Relaxed structures: F-43m SiGe(110) on Pna21 MgSiN2(100)

3 cells of SiGe(110) on 2 of MgSiN2(100), with [1-1-2] along [010]; the film is strained by +3.9% and −4.8% in the plane and +0.9% along its normal. The learned potential PET-MAD placed the film on the substrate, for up to three pairs of terminations. DFT then relaxed up to 6 Å on each side of the interface, with the rest of the substrate held and the rest of the film rigid, and the same atoms of each slab alone.

The strained slab of F-43m SiGe(110) alone (Ge36H6Si36), relaxed in r2SCAN+rVV10:
78
Lattice="0 6.4453 0 -9.9478 0 0 0 0 38.4" pbc="T T F"
Ge -8.614 1.265 7.586
Ge -1.982 3.414 7.587
Ge -5.298 5.562 7.587
Si -6.305 1.108 8.407
Si -9.621 3.256 8.407
Si -2.989 5.405 8.408
Si -9.612 0.709 9.813
Si -2.98 2.857 9.813
Si -6.296 5.006 9.813
Ge -2.093 0.6 9.895
Ge -5.409 2.748 9.895
Ge -8.725 4.897 9.895
Ge -8.716 1.651 11.852
Si -6.273 1.707 11.885
Ge -2.084 3.799 11.852
Si -9.589 3.856 11.885
Ge -5.4 5.948 11.852
Si -2.957 6.004 11.885
Si -9.579 0.63 13.849
Ge -2.071 0.593 13.849
Ge -5.387 2.741 13.849
Si -2.947 2.778 13.849
Ge -8.703 4.89 13.849
Si -6.263 4.926 13.849
Ge -8.703 1.667 15.821
Si -6.263 1.704 15.821
Ge -2.071 3.815 15.821
Si -9.579 3.852 15.821
Ge -5.387 5.964 15.821
Si -2.947 6.001 15.821
Si -9.579 0.63 17.793
Ge -2.071 0.593 17.793
Ge -5.387 2.741 17.793
Si -2.947 2.778 17.793
Ge -8.703 4.89 17.793
Si -6.263 4.926 17.793
Ge -8.703 1.667 19.765
Si -6.263 1.704 19.765
Ge -2.071 3.815 19.765
Si -9.579 3.852 19.765
Ge -5.387 5.964 19.765
Si -2.947 6.001 19.765
Si -9.579 0.63 21.737
Ge -2.071 0.593 21.737
Ge -5.387 2.741 21.737
Si -2.947 2.778 21.737
Ge -8.703 4.89 21.737
Si -6.263 4.926 21.737
Ge -8.703 1.667 23.709
Si -6.263 1.704 23.709
Ge -2.071 3.815 23.709
Si -9.579 3.852 23.709
Ge -5.387 5.964 23.709
Si -2.947 6.001 23.709
Si -9.581 0.629 25.679
Ge -2.075 0.592 25.679
Ge -5.391 2.74 25.679
Si -2.949 2.777 25.679
Ge -8.707 4.889 25.679
Si -6.265 4.926 25.679
Ge -8.71 1.663 27.648
Ge -2.078 3.812 27.648
Ge -5.394 5.96 27.648
Si -6.269 1.703 27.651
Si -9.585 3.852 27.651
Si -2.953 6 27.651
Si -9.604 0.626 29.602
Ge -2.058 0.6 29.593
Ge -5.374 2.748 29.593
Si -2.972 2.775 29.602
Ge -8.69 4.896 29.593
Si -6.288 4.923 29.602
H -9.144 1.41 30.787
H -5.831 1.948 30.823
H -2.512 3.559 30.787
H -9.147 4.096 30.823
H -5.828 5.707 30.787
H -2.515 6.245 30.823
